Relaxed crystal structures

HfCuGeAs (P4/nmm), relaxed in r2SCAN:
{"group": "P4/nmm", "origin": 2, "cell": {"a": 3.687, "c": 9.62}, "sites": [["Hf", "2c", 0.25, 0.25, 0.2757], ["Cu", "2a", 0.75, 0.25, 0], ["Ge", "2b", 0.75, 0.25, 0.5], ["As", "2c", 0.25, 0.25, 0.823]]}

Hf4Co4Ge7 (I4/mmm), relaxed in r2SCAN:
{"group": "I4/mmm", "cell": {"a": 13.092, "c": 5.165}, "sites": [["Hf", "8h", 0.3611, 0.3611, 0], ["Hf", "8i", 0.1957, 0, 0], ["Co", "16k", 0.1485, 0.6485, 0.25], ["Ge", "4e", 0, 0, 0.2507], ["Ge", "8h", 0.2073, 0.2073, 0], ["Ge", "8i", 0.406, 0, 0], ["Ge", "8j", 0.2078, 0.5, 0]]}

HfOsSi (P-62m), relaxed in r2SCAN:
{"group": "P-62m", "cell": {"a": 6.599, "c": 3.722}, "sites": [["Hf", "3f", 0.4161, 0, 0], ["Si", "1a", 0, 0, 0], ["Si", "2d", "1/3", "2/3", 0.5], ["Os", "3g", 0.7533, 0, 0.5]]}
